Relaxed surfaces of CuZnSiPSe2 (I-42d)

Miller indices refer to the conventional cell with roughly a = 5.4 Å, c = 32.6 Å. A slab's termination, or an adsorbate's site, needn't be the most stable one. Unless it was free, the lattice is the bulk crystal's, which may come from another functional.

A (001) slab (4 Cu, 4 P, 8 Se, 4 Si and 4 Zn atoms), relaxed in r2SCAN+rVV10 with the first 10 atoms held:
24
Lattice="5.4416 0 0 0 5.4416 0 0 0 30.4634" pbc="T T F"
Si 2.721 0 12.418
Zn 0 2.721 12.436
Se 3.991 1.297 13.837
Se 1.451 4.145 13.837
Cu 0 0 15.232
Cu 2.721 2.721 15.232
Se 1.297 1.451 16.626
Se 4.145 3.991 16.626
Zn 2.721 0 18.027
Si 0 2.721 18.045
Cu 0 2.721 8.214
Se 4.007 1.07 8.411
Se 1.435 4.372 8.411
Zn 2.721 2.721 9.815
Si 0 0 9.884
P 1.354 1.318 11.152
P 4.088 4.124 11.152
P 4.148 1.378 19.316
P 1.293 4.064 19.316
Si 0 0 20.58
Zn 2.721 2.721 20.654
Se 1.454 1.046 22.045
Se 3.987 4.395 22.045
Cu 0 2.721 22.176

A (110) slab (12 Cu, 12 P, 24 Se, 12 Si and 12 Zn atoms), relaxed in r2SCAN+rVV10:
72
Lattice="7.6955 0 0 -3.8478 16.3234 0 0 0 23.977" pbc="T T F"
P 5.973 4.33 6.844
Se 1.775 9.601 6.756
Se -1.964 14.636 6.826
Se 5.419 9.566 6.935
P 1.938 4.169 7.083
Se 1.874 14.747 7.275
Zn 3.984 5.243 7.614
Si 0.056 5.209 7.664
Cu -0.215 15.82 7.711
Cu -3.721 15.789 7.785
Zn -0.21 10.462 7.862
Si 3.544 10.306 8.007
Zn 5.867 3.023 8.846
Se 3.853 1.519 8.869
Si 1.998 2.923 8.946
Cu 2.144 8.568 8.949
Zn -1.988 13.525 8.905
Se 0.134 1.523 8.989
Se 0.166 7.041 9.032
Cu -1.753 8.472 9.019
Si 1.861 13.464 9.118
P 3.737 12.183 9.184
Se 3.99 6.992 9.305
P -0.04 12.226 9.312
Cu -0.009 0.046 10.848
Cu 3.844 0.067 10.806
P 2.011 4.188 10.852
P 5.744 4.197 10.921
Se 1.928 14.942 10.908
Zn 0.038 5.475 11.016
Se -1.95 14.943 11.013
Si 3.87 5.485 11.066
Se -1.801 9.598 11.144
Se 1.824 9.602 11.171
Si -0.001 11.047 11.219
Zn 3.866 11.039 11.228
Zn 1.942 2.877 12.749
Se -0.1 1.441 12.806
Se 3.971 1.436 12.833
Si 5.77 2.885 12.758
Si -1.901 13.646 12.911
Se 3.822 6.782 12.964
Zn 1.962 13.637 12.961
Se 0.004 6.78 13.069
Cu 1.915 8.207 13.129
P -0.028 12.359 13.056
P 3.935 12.35 13.125
Cu -1.928 8.228 13.171
P 5.732 4.064 14.665
Se -1.781 15.154 14.672
P 1.814 4.021 14.793
Si -0.063 5.302 14.859
Se 2.09 15.203 14.945
Cu 4.018 0.31 14.958
Cu 0.22 0.406 15.028
Se 2.058 9.685 14.988
Si 3.922 11.084 15.031
Zn 3.784 5.363 15.072
Se -1.918 9.681 15.108
Zn 0.095 11.184 15.131
Si 1.62 2.144 15.97
Zn 5.562 2.3 16.115
Cu 2.05 7.627 16.192
Cu 5.557 7.658 16.266
Si 1.98 13.371 16.313
Zn -1.788 13.405 16.363
Se -0.049 6.586 16.702
P 3.862 12.331 16.894
Se 3.495 1.405 17.042
P 0.201 12.492 17.133
Se -0.149 1.439 17.221
Se 3.808 6.475 17.151

A (001) slab (4 Cu, 4 P, 8 Se, 4 Si and 4 Zn atoms), relaxed in r2SCAN+rVV10 with the first 8 atoms held:
24
Lattice="5.4416 0 0 0 5.4416 0 0 0 29.0687" pbc="T T F"
Zn 2.721 0 12.436
Si 0 2.721 12.418
Se 4.171 1.424 13.837
Se 1.27 4.017 13.837
Cu 0 0 15.232
Cu 2.721 2.721 15.232
Se 1.424 1.27 16.626
Se 4.017 4.171 16.626
Cu 2.721 0 6.808
Cu 0 2.721 7.85
Se 3.852 1.291 8.354
Se 1.589 4.151 8.354
Zn 0 0 9.808
Si 2.721 2.721 9.898
P 1.34 1.422 11.116
P 4.102 4.02 11.116
Si 2.721 0 18.073
Zn 0 2.721 18.084
P 4.012 1.345 19.32
P 1.43 4.096 19.32
Si 2.721 2.721 20.632
Zn 0 0 20.671
Se 1.332 1.574 22.006
Se 4.11 3.867 22.006

A (103) slab (12 Cu, 12 P, 24 Se, 12 Si and 12 Zn atoms), relaxed in r2SCAN+rVV10 with the first 36 atoms held:
72
Lattice="5.4416 0 0 -2.7208 18.2504 0 0 0 29.9577" pbc="T T F"
Zn 2.721 0.066 11.937
Cu 0 6.083 11.904
Zn 2.721 12.1 11.87
Se 3.991 4.256 12.44
P 1.299 10.341 12.512
Se -1.451 16.427 12.584
Zn 0 2.366 13.087
Cu 0 14.6 13.12
Zn 2.721 8.583 13.154
P 4.081 0.58 13.784
Se 1.297 6.682 13.825
Se -1.297 12.704 13.794
Cu 2.721 4.866 14.337
Si 0 10.867 14.295
Si 2.721 17.116 14.379
P -1.299 9.125 14.945
Se 1.451 15.267 14.904
Se 1.451 2.982 14.987
Si 2.721 1.133 15.512
Si 0 7.383 15.595
Cu 2.721 13.383 15.554
Se 4.145 5.546 16.097
Se 1.297 11.568 16.066
P -1.36 17.669 16.107
Zn 2.721 9.666 16.737
Cu 0 3.649 16.771
Zn 0 15.883 16.804
Se 3.991 1.822 17.307
P 1.299 7.908 17.379
Se -1.451 13.994 17.451
Zn 2.721 6.15 18.021
Cu 0 12.166 17.987
Zn 2.721 18.183 17.954
Se 1.297 4.248 18.692
Se -1.297 10.27 18.661
P 1.36 16.397 18.651
Se 0.81 0.481 7.625
Zn 2.682 1.682 8.14
Se -1.212 14.961 8.643
P 4.144 3.159 8.931
Se 1.231 9.361 8.95
Cu -0.491 17.218 8.854
Si -0.116 1.374 9.6
Se 1.349 5.353 9.961
Cu 2.21 7.516 9.973
P -1.409 11.533 9.974
Si -0.359 13.423 10.037
Se 1.449 17.648 10.107
Cu 2.986 15.82 10.464
Si 2.684 3.675 10.629
Si -0.008 9.86 10.688
P 1.38 1.864 11.242
Se 1.411 14.118 11.25
Se 4.126 7.986 11.259
Si -0.004 8.449 19.157
Si 2.68 14.586 19.231
Cu 2.817 2.533 19.326
Se 1.481 0.554 19.82
P 4.14 6.688 19.813
Cu 2.318 10.858 19.948
Se 1.328 12.936 19.956
Si -0.114 16.809 20.31
Si 0.08 5.036 20.498
P -1.293 15.011 20.944
Se 1.117 9.153 21.025
Se 4.448 2.975 21.056
Cu 5.083 0.633 21.212
Zn 2.374 7.122 21.232
Zn 2.483 3.967 21.685
Zn 2.66 16.386 21.834
P 1.103 5.544 22.382
Se 0.779 17.602 22.371

A (105) slab (12 Cu, 12 P, 24 Se, 12 Si and 12 Zn atoms), relaxed in r2SCAN+rVV10 with the first 26 atoms held:
72
Lattice="5.4416 0 0 -2.7208 21.249 0 0 0 26.4629" pbc="T T F"
Se 1.297 8.913 11.033
Zn 2.721 6.909 11.25
P 1.299 5.05 11.472
Zn 2.721 3.192 11.694
Se 1.297 1.187 11.912
Cu 0 20.551 11.995
Se -1.27 18.568 12.196
Si 0 16.648 12.284
P -1.36 14.843 12.47
Zn 0 12.945 12.739
Se 3.991 10.957 12.937
Cu 0 9.056 13.04
Si 0 5.153 13.329
Se 4.145 7.056 13.261
P 4.143 3.308 13.562
Si 0 1.464 13.796
Se 1.424 20.809 13.863
Cu 2.721 18.809 14.085
Se 1.27 16.908 14.188
Zn 2.721 14.92 14.385
P 1.36 13.022 14.655
Si 2.721 11.217 14.841
Se 1.451 9.297 14.929
Cu 2.721 7.314 15.13
Se 1.297 5.429 15.213
Zn 2.721 3.425 15.43
P 1.117 8.495 7.144
Se 1.432 0.736 7.661
Se 1.131 4.659 7.666
Zn 2.375 6.701 7.906
P -1.447 18.402 8.065
Zn 2.519 9.87 8.164
Cu 2.287 2.75 8.394
Se -1.734 14.599 8.586
Si -0.408 20.199 8.654
Zn -0.347 16.623 8.938
Se -0.969 10.704 9.028
Si 0.08 8.569 9.09
P 4.143 6.786 9.386
Cu -0.266 13.041 9.4
Si -0.019 4.919 9.622
Cu 0.28 1.091 9.728
Se 4.177 2.986 9.699
Se 1.367 20.49 10.015
Zn 2.775 18.411 10.11
P 1.363 16.53 10.49
Si 2.715 14.733 10.655
Cu 2.839 10.703 10.794
Se 1.532 12.748 10.79
P 1.261 1.582 15.632
Zn -0.028 21.015 15.917
Se -1.303 18.859 16.02
Se -1.245 15.137 16.342
Cu 0.28 17.01 16.407
Si -0.03 13.177 16.475
P -1.348 11.344 16.623
Se 4.094 7.367 17.096
Zn 0.028 9.447 17.05
Si 2.358 19.228 17.349
Se 4.126 3.553 17.422
Cu 0.189 5.415 17.392
Si -0.024 1.594 17.538
Cu 2.231 15.334 17.646
P 1.307 21.059 17.857
Zn 2.358 11.307 18.17
Se 1.081 13.393 18.442
Se 1.507 17.437 18.388
Si 2.307 7.667 18.463
Cu 2.14 3.765 18.688
P 1.301 9.492 19.046
Se 1.253 1.7 19.313
Se 1.421 5.859 19.39
